Relaxed surfaces of ScZrN2 (P4/nmm)

Miller indices refer to the conventional cell with roughly a = 3.2 Å, c = 9.1 Å. A slab's termination, or an adsorbate's site, needn't be the most stable one. Unless it was free, the lattice is the bulk crystal's, which may come from another functional.

A (001) slab (8 N, 4 Sc and 4 Zr atoms), relaxed in r2SCAN:
16
Lattice="3.2117 0 0 0 3.2117 0 0 0 30.8085" pbc="T T F"
N 0.803 0.803 7.481
Zr 2.409 2.409 7.607
N 2.409 2.409 9.707
Sc 0.803 0.803 9.804
N 0.803 0.803 11.999
Sc 2.409 2.409 11.968
Zr 0.803 0.803 14.216
N 2.409 2.409 14.248
N 0.803 0.803 16.56
Zr 2.409 2.409 16.592
Sc 0.803 0.803 18.84
N 2.409 2.409 18.81
Sc 2.409 2.409 21.004
N 0.803 0.803 21.101
Zr 0.803 0.803 23.202
N 2.409 2.409 23.328

A (110) slab (20 N, 10 Sc and 10 Zr atoms), relaxed in r2SCAN:
40
Lattice="4.5421 0 0 0 9.0786 0 0 0 24.0842" pbc="T T F"
N 0 1.146 7.535
N 2.271 3.384 7.483
N 0 5.695 7.483
N 2.271 7.932 7.535
Sc 2.271 1.1 7.594
Zr 0 3.357 7.603
Zr 2.271 5.722 7.603
Sc 0 7.979 7.594
N 2.271 1.126 9.75
N 0 3.357 9.737
N 2.271 5.722 9.737
N 0 7.953 9.75
Sc 0 1.096 9.802
Zr 2.271 3.379 9.802
Zr 0 5.699 9.802
Sc 2.271 7.982 9.802
N 0 1.122 12.042
Sc 2.271 1.104 12.042
N 2.271 3.342 12.042
Zr 0 3.375 12.042
N 0 5.736 12.042
Zr 2.271 5.704 12.042
Sc 0 7.975 12.042
N 2.271 7.956 12.042
Sc 0 1.096 14.283
N 2.271 1.126 14.334
N 0 3.357 14.347
Zr 2.271 3.379 14.282
Zr 0 5.699 14.282
N 2.271 5.722 14.347
N 0 7.953 14.334
Sc 2.271 7.982 14.283
N 0 1.146 16.549
Sc 2.271 1.1 16.49
Zr 0 3.357 16.481
Zr 2.271 5.722 16.481
N 2.271 7.932 16.549
Sc 0 7.979 16.49
N 2.271 3.384 16.601
N 0 5.695 16.601
